Relaxed structures: Sr3Cu2O5

In Sr3Cu2O5, every Cu atom was replaced by Mn, Ni or Cd. Each began in the structure of Sr3Cu2O5, and the atoms and the lattice relaxed within its symmetry.

Sr3Cu2O5 (Immm), relaxed in PBEsol (VASP):
{"group": "Immm", "cell": {"a": 3.469, "b": 3.907, "c": 20.31}, "sites": [["Cu", "4i", 0, 0, 0.4043], ["O", "2c", 0, 0, 0.5], ["O", "4i", 0, 0, 0.3088], ["O", "4j", 0, 0.5, 0.4045], ["Sr", "2a", 0, 0, 0], ["Sr", "4i", 0, 0, 0.1859]]}

Sr3Mn2O5 (Immm), spin-polarized, unstable to distortion according to a learned potential, relaxed in PBEsol (VASP):
{"group": "Immm", "cell": {"a": 3.548, "b": 3.857, "c": 20.264}, "sites": [["Mn", "4i", 0, 0, 0.4044], ["O", "2c", 0, 0, 0.5], ["O", "4i", 0, 0, 0.3095], ["O", "4j", 0, 0.5, 0.4048], ["Sr", "2a", 0, 0, 0], ["Sr", "4i", 0, 0, 0.1855]]}

Sr3Ni2O5 (Immm), spin-polarized, relaxed in r2SCAN (VASP):
{"group": "Immm", "cell": {"a": 3.557, "b": 3.787, "c": 20.268}, "sites": [["Ni", "4i", 0, 0, 0.4045], ["O", "2c", 0, 0, 0.5], ["O", "4i", 0, 0, 0.31], ["O", "4j", 0, 0.5, 0.4048], ["Sr", "2a", 0, 0, 0], ["Sr", "4i", 0, 0, 0.1852]]}

Sr3Ni2O5 (Immm), spin-polarized, relaxed in PBEsol (VASP):
{"group": "Immm", "cell": {"a": 3.536, "b": 3.772, "c": 20.063}, "sites": [["Ni", "4i", 0, 0, 0.4047], ["O", "2c", 0, 0, 0.5], ["O", "4i", 0, 0, 0.3099], ["O", "4j", 0, 0.5, 0.4047], ["Sr", "2a", 0, 0, 0], ["Sr", "4i", 0, 0, 0.1851]]}

Sr3Cd2O5 (Immm), unstable to distortion according to a learned potential, relaxed in PBEsol (VASP):
{"group": "Immm", "cell": {"a": 3.392, "b": 4.267, "c": 21.994}, "sites": [["Cd", "4i", 0, 0, 0.4003], ["O", "2c", 0, 0, 0.5], ["O", "4i", 0, 0, 0.3], ["O", "4j", 0, 0.5, 0.4024], ["Sr", "2a", 0, 0, 0], ["Sr", "4i", 0, 0, 0.1906]]}

Sr3Cd2O5 (Immm), held on the lattice of Sr3Cu2O5, relaxed in r2SCAN (VASP):
{"group": "Immm", "cell": {"a": 3.49, "b": 3.927, "c": 20.464}, "sites": [["Cd", "4i", 0, 0, 0.3986], ["O", "2c", 0, 0, 0.5], ["O", "4i", 0, 0, 0.2965], ["O", "4j", 0, 0.5, 0.4053], ["Sr", "2a", 0, 0, 0], ["Sr", "4i", 0, 0, 0.1879]]}

Sr3Cd2O5 (Immm), held on the lattice of Sr3Cu2O5, relaxed in PBEsol (VASP):
{"group": "Immm", "cell": {"a": 3.469, "b": 3.907, "c": 20.31}, "sites": [["Cd", "4i", 0, 0, 0.3985], ["O", "2c", 0, 0, 0.5], ["O", "4i", 0, 0, 0.2962], ["O", "4j", 0, 0.5, 0.4059], ["Sr", "2a", 0, 0, 0], ["Sr", "4i", 0, 0, 0.1875]]}
